Relaxed surfaces of SmAl2Ga2 (I4/mmm)

Miller indices refer to the conventional cell with roughly a = 4.2 Å, c = 10.9 Å. A slab's termination, or an adsorbate's site, needn't be the most stable one. Unless it was free, the lattice is the bulk crystal's, which may come from another functional.

A (112) slab with H added as an adsorbate (6 Al, 6 Ga, 1 H and 3 Sm atoms), relaxed in RPBE with the first 9 atoms held:
16
Lattice="5.9608 0 0 0 6.4211 0 0 0 21.9054" pbc="T T F"
Ga 0 3.803 6.226
Al 1.585 1.84 7.043
Al 4.375 1.84 7.043
Sm 2.98 4.938 7.1
Ga 0 6.129 7.338
Ga 2.98 2.493 9.224
Al 1.376 0.444 9.703
Al 4.585 0.444 9.703
Sm 0 3.654 9.703
Ga 2.98 4.815 10.209
Ga 0 1.237 12.027
Sm 2.98 2.206 12.262
Al 1.491 5.453 12.304
Al 4.47 5.453 12.304
H 2.98 6.275 13.129
Ga 0 3.507 13.363

A (112) slab with H added as an adsorbate (6 Al, 6 Ga, 1 H and 3 Sm atoms), relaxed in RPBE with the first 9 atoms held:
16
Lattice="5.9608 0 0 0 6.4211 0 0 0 21.9054" pbc="T T F"
Ga 0 3.803 6.226
Al 1.585 1.84 7.043
Al 4.375 1.84 7.043
Sm 2.98 4.938 7.1
Ga 0 6.129 7.338
Ga 2.98 2.493 9.224
Al 1.376 0.444 9.703
Al 4.585 0.444 9.703
Sm 0 3.654 9.703
Ga 2.942 4.81 10.188
Ga 0.133 1.157 11.97
Sm 3.11 2.415 12.346
Al 4.432 5.562 12.261
Al 1.715 5.532 12.489
Ga 0.081 3.525 13.015
H 4.833 2.968 14.037

A (112) slab with H added as an adsorbate (6 Al, 6 Ga, 1 H and 3 Sm atoms), relaxed in RPBE with the first 9 atoms held:
16
Lattice="5.9608 0 0 0 6.4211 0 0 0 21.9054" pbc="T T F"
Ga 0 3.803 6.226
Al 1.585 1.84 7.043
Al 4.375 1.84 7.043
Sm 2.98 4.938 7.1
Ga 0 6.129 7.338
Ga 2.98 2.493 9.224
Al 1.376 0.444 9.703
Al 4.585 0.444 9.703
Sm 0 3.654 9.703
Ga 2.986 4.816 10.176
Ga 5.947 1.175 12.007
Sm 2.971 2.338 12.238
Al 1.627 5.543 12.358
Al 4.307 5.542 12.387
Ga 5.945 3.592 13.039
H 0.088 3.245 14.589

A (112) slab with N added as an adsorbate (6 Al, 6 Ga, 1 N and 3 Sm atoms), relaxed in RPBE with the first 9 atoms held:
16
Lattice="5.9608 0 0 0 6.4211 0 0 0 21.9054" pbc="T T F"
Ga 0 3.803 6.226
Al 1.585 1.84 7.043
Al 4.375 1.84 7.043
Sm 2.98 4.938 7.1
Ga 0 6.129 7.338
Ga 2.98 2.493 9.224
Al 1.376 0.444 9.703
Al 4.585 0.444 9.703
Sm 0 3.654 9.703
Ga 2.98 4.791 10.265
Ga 5.959 1.252 11.876
Sm 2.978 2.069 12.547
Al 1.51 5.509 12.493
Al 4.446 5.509 12.494
N 2.978 6.362 13.23
Ga 5.959 3.441 13.267

A (112) slab with N added as an adsorbate (6 Al, 6 Ga, 1 N and 3 Sm atoms), relaxed in RPBE with the first 9 atoms held:
16
Lattice="5.9608 0 0 0 6.4211 0 0 0 21.9054" pbc="T T F"
Ga 0 3.803 6.226
Al 1.585 1.84 7.043
Al 4.375 1.84 7.043
Sm 2.98 4.938 7.1
Ga 0 6.129 7.338
Ga 2.98 2.493 9.224
Al 1.376 0.444 9.703
Al 4.585 0.444 9.703
Sm 0 3.654 9.703
Ga 3.012 4.819 10.203
Ga 0.027 1.115 11.998
Al 1.602 5.547 12.31
Sm 3.096 2.438 12.431
Al 4.247 5.594 12.608
Ga 0.307 3.408 13.322
N 4.456 3.953 13.419

A (112) slab (6 Al, 6 Ga and 3 Sm atoms), relaxed in RPBE with the first 9 atoms held:
15
Lattice="5.9608 0 0 0 6.4211 0 0 0 21.9054" pbc="T T F"
Ga 0 3.803 6.226
Al 1.585 1.84 7.043
Al 4.375 1.84 7.043
Sm 2.98 4.938 7.1
Ga 0 6.129 7.338
Ga 2.98 2.493 9.224
Al 1.376 0.444 9.703
Al 4.585 0.444 9.703
Sm 0 3.654 9.703
Ga 2.98 4.815 10.185
Ga 0 1.189 12.068
Sm 2.98 2.353 12.308
Al 1.585 5.472 12.36
Al 4.376 5.472 12.36
Ga 0 3.512 13.195
